Relaxed surfaces of Hg3ZnTe4 (I-42m)

Miller indices refer to the conventional cell with roughly a = 6.5 Å, c = 13.0 Å. A slab's termination, or an adsorbate's site, needn't be the most stable one. Unless it was free, the lattice is the bulk crystal's, which may come from another functional.

A (001) slab with N added as an adsorbate (6 Hg, 1 N, 8 Te and 2 Zn atoms), relaxed in RPBE with the first 11 atoms held:
17
Lattice="6.6312 0 0 0 6.6312 0 0 0 27.5083" pbc="T T F"
Hg 0 3.316 7.211
Te 1.976 1.541 7.513
Te 4.655 5.091 7.513
Hg 0 0 9.158
Zn 3.316 3.316 9.169
Te 4.922 1.773 10.776
Te 1.709 4.858 10.776
Hg 3.316 0 12.414
Hg 0 3.316 12.594
Te 1.606 1.542 14.233
Te 5.025 5.089 14.233
Hg 3.576 3.062 15.726
Zn 0.091 0.021 15.912
N 0.317 5.179 17.153
Te 5.414 1.814 17.548
Te 1.833 4.369 18.05
Hg 3.861 6.245 17.958

A (001) slab (6 Hg, 8 Te and 2 Zn atoms), relaxed in RPBE with the first 11 atoms held:
16
Lattice="6.6312 0 0 0 6.6312 0 0 0 27.5083" pbc="T T F"
Hg 0 3.316 7.211
Te 1.976 1.541 7.513
Te 4.655 5.091 7.513
Hg 0 0 9.158
Zn 3.316 3.316 9.169
Te 4.922 1.773 10.776
Te 1.709 4.858 10.776
Hg 3.316 0 12.414
Hg 0 3.316 12.594
Te 1.606 1.542 14.233
Te 5.025 5.089 14.233
Zn 6.628 0.005 15.837
Hg 3.314 3.312 15.835
Te 5.288 1.774 17.489
Te 1.336 4.858 17.482
Hg 3.315 6.627 17.81

A (001) slab with H added as an adsorbate (1 H, 6 Hg, 8 Te and 2 Zn atoms), relaxed in RPBE with the first 11 atoms held:
17
Lattice="6.6312 0 0 0 6.6312 0 0 0 27.5083" pbc="T T F"
Hg 0 3.316 7.211
Te 1.976 1.541 7.513
Te 4.655 5.091 7.513
Hg 0 0 9.158
Zn 3.316 3.316 9.169
Te 4.922 1.773 10.776
Te 1.709 4.858 10.776
Hg 3.316 0 12.414
Hg 0 3.316 12.594
Te 1.606 1.542 14.233
Te 5.025 5.089 14.233
Zn 0 0 15.818
Hg 3.316 3.316 15.824
Te 5.337 1.846 17.414
H 0 3.316 17.368
Te 1.294 4.785 17.414
Hg 3.316 0 18.588

A (001) slab with H added as an adsorbate (1 H, 6 Hg, 8 Te and 2 Zn atoms), relaxed in RPBE with the first 11 atoms held:
17
Lattice="6.6312 0 0 0 6.6312 0 0 0 27.5083" pbc="T T F"
Hg 0 3.316 7.211
Te 1.976 1.541 7.513
Te 4.655 5.091 7.513
Hg 0 0 9.158
Zn 3.316 3.316 9.169
Te 4.922 1.773 10.776
Te 1.709 4.858 10.776
Hg 3.316 0 12.414
Hg 0 3.316 12.594
Te 1.606 1.542 14.233
Te 5.025 5.089 14.233
Hg 3.81 2.817 15.528
Zn 6.585 0.018 15.907
H 1.781 3.878 16.697
Te 5.444 1.845 17.62
Te 0.829 4.772 17.762
Hg 3.292 6.485 18.037

A (001) slab with H added as an adsorbate (1 H, 6 Hg, 8 Te and 2 Zn atoms), relaxed in RPBE with the first 11 atoms held:
17
Lattice="6.6312 0 0 0 6.6312 0 0 0 27.5083" pbc="T T F"
Hg 0 3.316 7.211
Te 1.976 1.541 7.513
Te 4.655 5.091 7.513
Hg 0 0 9.158
Zn 3.316 3.316 9.169
Te 4.922 1.773 10.776
Te 1.709 4.858 10.776
Hg 3.316 0 12.414
Hg 0 3.316 12.594
Te 1.606 1.542 14.233
Te 5.025 5.089 14.233
Zn 6.611 0.022 15.827
Hg 3.363 3.269 15.848
Te 1.119 4.611 17.331
Te 5.502 1.974 17.419
H 2.155 5.604 18.455
Hg 3.634 0.236 18.7

A (102) slab (15 Hg, 20 Te and 5 Zn atoms), relaxed in r2SCAN+rVV10:
40
Lattice="6.4152 0 0 0 18.1372 0 0 0 23.5413" pbc="T T F"
Te 4.824 9.089 6.905
Te 4.804 13.777 7.027
Te 4.738 17.994 7.022
Te 4.997 4.518 7.152
Hg 3.582 2.241 7.824
Hg 3.555 6.795 7.821
Hg 3.588 11.407 7.776
Zn 3.539 15.867 7.868
Hg 6.203 9.091 9.335
Hg 6.233 0.004 9.38
Zn 6.293 4.526 9.429
Hg 6.243 13.604 9.433
Te 1.402 2.357 9.528
Te 1.369 6.721 9.516
Te 1.551 15.881 9.493
Te 1.531 11.33 9.627
Te 4.828 4.539 11.664
Hg 3.142 6.806 11.715
Te 4.649 9.193 11.736
Hg 3.133 2.261 11.771
Zn 3.068 11.33 11.771
Te 4.649 13.466 11.805
Hg 3.142 15.854 11.826
Te 4.828 18.12 11.877
Te 1.531 11.33 13.914
Te 1.402 2.165 14.013
Te 1.551 6.779 14.049
Te 1.369 15.939 14.026
Hg 6.243 9.056 14.108
Zn 6.293 18.134 14.113
Hg 6.233 4.519 14.161
Hg 6.203 13.568 14.206
Hg 3.582 2.281 15.718
Zn 3.539 6.793 15.673
Hg 3.555 15.864 15.72
Hg 3.588 11.252 15.766
Te 4.997 0.004 16.389
Te 4.738 4.666 16.519
Te 4.804 8.883 16.515
Te 4.824 13.57 16.636

A (211) slab (12 Hg, 16 Te and 4 Zn atoms), relaxed in r2SCAN+rVV10 with the first 13 atoms held:
32
Lattice="7.8525 0 0 -0.009 11.9988 0 0 0 26.1588" pbc="T T F"
Te 2.486 9.476 11
Zn 7.843 10.284 11.33
Te 1.36 5.135 11.801
Hg 6.538 5.998 12.03
Te 0.007 0.732 12.329
Hg 5.232 1.713 12.729
Te 6.592 8.65 12.988
Hg 3.917 9.426 13.429
Te 5.107 4.334 13.8
Zn 2.611 5.141 14.129
Te 3.972 11.991 14.601
Hg 1.306 0.856 14.829
Te 2.619 7.588 15.129
Te 0.029 2.961 8.014
Hg 7.399 0.393 8.342
Te 6.694 9.91 8.916
Zn 5.632 3.607 9.168
Te 5.503 6.155 9.259
Hg 4.37 11.128 9.838
Te 3.963 1.858 10.085
Hg 3.13 6.723 10.438
Hg 1.2 2.592 10.655
Hg 7.695 8.198 15.58
Te 1.514 3.465 15.847
Te 7.458 11.102 16.291
Hg 6.693 3.809 16.412
Zn 5.123 0.243 17.133
Hg 4.472 8.018 17.218
Te 6.76 6.607 17.564
Hg 1.755 10.816 17.796
Te 4.939 2.565 18.032
Te 4.143 10.333 18.774
